Relaxed point defects in LaP5 (P21/m)

Each is one defect in a periodic cell, named by the atoms that it adds and removes. Nearby atoms may have rearranged, and its site needn't be the most stable one. Unless it was free, the lattice is the bulk crystal's, which may come from another functional.

La in place of one P atom (La9P39, charge -1, atomic moments summing to 0.5 μB), loosely relaxed in r2SCAN:
48
Lattice="-8.7599 0 -5.5106 2.7388 0 -10.7856 1.3694 -9.6994 -5.3928" pbc="T T T"
P -1.809 -9.398 -18.374
P 2.182 -8.925 -16.56
La -4.89 -7.299 -16.615
P 0.704 -7.27 -16.643
P -2.523 -8.964 -16.38
P -2.546 -5.597 -16.392
P -4.049 -4.056 -16.042
La 3.587 -7.275 -14.631
La -1.207 -7.272 -14.211
P -5.011 -4.763 -14.231
P -5.04 -0.196 -14.106
P 0.116 -4.478 -13.977
P -3.225 -9.341 -12.989
P -3.229 -5.205 -12.998
P 1.923 -9.307 -12.87
P 1.921 -5.244 -12.867
La -6.885 -2.378 -12.819
La -1.923 -2.443 -12.821
P -5.654 -7.276 -11.384
P -4.153 -8.833 -11.115
P -0.609 -7.274 -11.15
P -4.154 -5.715 -11.123
P 0.932 -8.833 -10.988
P 0.934 -5.715 -10.985
P -0.414 -3.95 -10.682
P -5.575 -4.081 -10.619
P -5.407 -0.798 -10.644
P -0.502 -0.928 -10.512
P -4.047 -2.52 -10.43
P 1.123 -2.422 -10.316
La -2.727 -7.271 -8.889
P -1.535 -4.446 -8.922
P -6.372 -0.092 -8.832
P -6.413 -4.649 -8.719
P -1.258 -0.368 -8.584
La 1.731 -7.275 -8.548
P 0.168 -9.6 -7.654
P -4.556 -5.154 -7.592
P 0.178 -4.944 -7.647
La -8.263 -2.47 -7.428
La -3.3 -2.409 -7.426
P -0.552 -5.618 -5.77
P -1.782 -0.897 -5.295
P -6.941 -0.771 -5.221
P -1.867 -3.917 -5.118
P -5.421 -2.338 -5.033
P -0.243 -2.42 -4.924
P -2.914 -0.399 -3.541

P in place of one La atom (La7P41, charge -2), loosely relaxed in r2SCAN:
48
Lattice="-8.7599 0 -5.5106 2.7388 0 -10.7856 1.3694 -9.6994 -5.3928" pbc="T T T"
P -1.964 -9.277 -18.401
P 2.187 -8.779 -16.653
P 0.619 -7.242 -16.664
P -2.742 -8.834 -16.443
P -2.746 -5.647 -16.381
P -4.21 -7.248 -16.259
P -4.201 -4.005 -15.962
La -1.427 -7.234 -14.275
P 0.012 -4.469 -14.16
P -4.994 -4.604 -14.054
P -5.178 -0.314 -13.973
P 3.473 -8.426 -13.839
P 1.825 -5.144 -13.082
P 1.907 -9.663 -13.019
La -1.897 -2.352 -12.867
P -3.267 -9.344 -12.818
P -3.223 -5.106 -12.847
La -6.888 -2.589 -12.752
P -5.799 -7.185 -11.38
P -0.477 -7.273 -11.307
P 1.009 -5.611 -11.17
P 1.019 -8.888 -11.145
P -4.31 -8.726 -11.024
P -4.201 -5.751 -11.026
P -0.395 -3.937 -10.708
P -0.423 -0.81 -10.661
P -3.938 -2.38 -10.599
P -5.493 -0.808 -10.581
P -5.441 -3.988 -10.497
P 1.121 -2.372 -10.328
La -2.511 -7.263 -8.854
La 2.224 -7.273 -8.888
P -1.46 -4.41 -8.907
P -1.33 -0.243 -8.796
P -6.345 -0.287 -8.661
P -6.18 -4.251 -8.521
P 0.178 -9.379 -7.809
P 0.206 -5.194 -7.683
P -4.565 -5.258 -7.482
La -3.556 -2.453 -7.546
P -0.556 -5.692 -5.719
P -1.728 -0.912 -5.463
P -1.859 -3.949 -5.29
P -7.06 -0.724 -5.221
P -0.254 -2.465 -4.954
P -5.532 -2.309 -5.012
P -2.83 -0.389 -3.687
La 0.423 -2.388 -1.917

P in place of one La atom (La7P41, charge -1, atomic moments summing to 0.4 μB), loosely relaxed in r2SCAN:
48
Lattice="-8.7599 0 -5.5106 2.7388 0 -10.7856 1.3694 -9.6994 -5.3928" pbc="T T T"
P -5.194 -8.215 -19.088
P -1.921 -9.281 -18.361
P -4.465 -7.368 -16.886
P 0.717 -7.278 -16.654
P 2.279 -8.828 -16.553
P -2.851 -8.802 -16.474
P -2.922 -5.752 -16.439
P -4.263 -4.032 -15.954
La -1.282 -7.204 -14.275
P -0.056 -4.427 -14.261
P -4.989 -4.643 -14.027
P -5.139 -0.264 -13.945
P 1.72 -5.16 -13.144
P 1.917 -9.618 -12.962
P -3.25 -9.303 -12.867
P -3.185 -5.129 -12.857
La -1.878 -2.362 -12.864
La -6.879 -2.587 -12.739
P -5.781 -7.175 -11.393
P -0.522 -7.294 -11.273
P 0.945 -5.624 -11.199
P 0.99 -8.892 -11.103
P -4.286 -8.717 -11.053
P -4.175 -5.749 -11.033
P -0.421 -3.94 -10.691
P -3.932 -2.367 -10.592
P -5.515 -0.829 -10.585
P -0.389 -0.833 -10.638
P -5.415 -3.995 -10.484
P 1.126 -2.406 -10.312
La 2.24 -7.273 -8.928
La -2.536 -7.25 -8.85
P -1.465 -4.406 -8.881
P -1.284 -0.227 -8.776
P -6.35 -0.282 -8.667
P -6.159 -4.304 -8.516
P 0.297 -9.396 -7.714
P 0.226 -5.19 -7.701
La -3.582 -2.436 -7.539
P -4.548 -5.255 -7.399
P -0.511 -5.675 -5.721
P -1.842 -3.94 -5.351
P -1.752 -0.907 -5.379
P -7.068 -0.687 -5.225
P -5.586 -2.32 -5.01
P -0.253 -2.46 -4.95
P -2.773 -0.346 -3.567
La 0.429 -2.419 -1.915
